Hexagonal Ta2As from first principles

This crystal was built from Ti2As (P-62m; itself a constructed crystal) by replacing Ti by Ta.

Method
r2SCAN: meta-GGA DFT (our DFT code), gave the structure
HSE06: hybrid DFT (our DFT code), relaxed for itself
PET-MAD-S 1.6: machine-learned potential, relaxed for itself
LAK: meta-GGA DFT (VASP), relaxed for itself

Computing times, on virtual CPUs of a shared AMD EPYC server
Method | k-points | One run
r2SCAN (our DFT code) | 6×6×9 | 70 s on 1 CPU
LAK (VASP) | 6×6×9 | not given
HSE06 (our DFT code) | 6×6×9 | 64 s on 8 CPUs
PET-MAD-S 1.6 | n/a | under 1 s on 1 CPU
One run is the wall time to compute the 9-atom cell from scratch, at fixed geometry with those k-points, plus any analysis of its bands, orbitals and charges, which differs between methods.

A machine-learned potential finds that this structure, once disturbed, distorts and gains at least 8 meV per atom. HSE06 tends to make a metal's bands too wide and its moments too large, so a GGA is often nearer to measurement. The density of states is a broadened average over interpolated bands, and can be 20% or more from the value at the Fermi level itself.

Structure
The crystal is hexagonal (P-62m). Its primitive cell in extended XYZ format, in Å:
9
Lattice="7.1705 0 0 -3.5853 6.2099 0 0 0 3.3733" pbc="T T T"
Ta -2.161 3.743 0
Ta 4.322 0 0
Ta 1.424 2.467 0
Ta -0.943 1.633 1.687
Ta 1.885 0 1.687
Ta 2.643 4.577 1.687
As 0 0 0
As 3.585 2.07 1.687
As 0 4.14 1.687

Properties
Formation energy (eV/atom): r2SCAN gives −0.337, HSE06 gives −0.427, PET-MAD-S 1.6 gives −0.357, LAK gives −0.276
Volume per atom (Å³): r2SCAN gives 16.69, HSE06 gives 16.59, PET-MAD-S 1.6 gives 16.60, LAK gives 17.20
Density of states at E_F (states/eV per atom): r2SCAN gives 0.46, HSE06 gives 0.35, LAK gives 0.45
Highest phonon at Γ (cm⁻¹): HSE06 gives 312, PET-MAD-S 1.6 gives 287

It has no band gap in r2SCAN, and the states at the Fermi level are mainly Ta d. It has none in HSE06 either.

Stability
At 0 K, PBEsol in our DFT code finds a vibration that is very soft or unstable.